Relaxed crystal structures

VMo (Fd-3m), relaxed in r2SCAN:
{"group": "Fd-3m", "origin": 2, "cell": {"a": 6.127}, "sites": [["V", "8a", 0.125, 0.125, 0.125], ["Mo", "8b", 0.375, 0.375, 0.375]]}

VCr (Fd-3m), relaxed in r2SCAN:
{"group": "Fd-3m", "origin": 2, "cell": {"a": 5.83}, "sites": [["V", "8a", 0.125, 0.125, 0.125], ["Cr", "8b", 0.375, 0.375, 0.375]]}

Cr (Im-3m), no spin, relaxed in r2SCAN:
{"group": "Im-3m", "cell": {"a": 2.829}, "sites": [["Cr", "2a", 0, 0, 0]]}

VCr (Fd-3m), relaxed in OFR2:
{"group": "Fd-3m", "origin": 2, "cell": {"a": 5.772}, "sites": [["V", "8a", 0.125, 0.125, 0.125], ["Cr", "8b", 0.375, 0.375, 0.375]]}

LiBe (Fd-3m), relaxed in r2SCAN:
{"group": "Fd-3m", "origin": 2, "cell": {"a": 5.62}, "sites": [["Li", "8a", 0.125, 0.125, 0.125], ["Be", "8b", 0.375, 0.375, 0.375]]}

VAl (Fd-3m), relaxed in r2SCAN:
{"group": "Fd-3m", "origin": 2, "cell": {"a": 6.131}, "sites": [["V", "8a", 0.125, 0.125, 0.125], ["Al", "8b", 0.375, 0.375, 0.375]]}

LiSi (Fd-3m), relaxed in r2SCAN:
{"group": "Fd-3m", "origin": 2, "cell": {"a": 6.208}, "sites": [["Li", "8a", 0.125, 0.125, 0.125], ["Si", "8b", 0.375, 0.375, 0.375]]}

HeSi (Fd-3m), relaxed in r2SCAN:
{"group": "Fd-3m", "origin": 2, "cell": {"a": 5.825}, "sites": [["He", "8a", 0.125, 0.125, 0.125], ["Si", "8b", 0.375, 0.375, 0.375]]}

LiB (Fd-3m), relaxed in r2SCAN:
{"group": "Fd-3m", "origin": 2, "cell": {"a": 4.824}, "sites": [["Li", "8a", 0.125, 0.125, 0.125], ["B", "8b", 0.375, 0.375, 0.375]]}

LiMg (Fd-3m), relaxed in r2SCAN:
{"group": "Fd-3m", "origin": 2, "cell": {"a": 6.967}, "sites": [["Li", "8a", 0.125, 0.125, 0.125], ["Mg", "8b", 0.375, 0.375, 0.375]]}
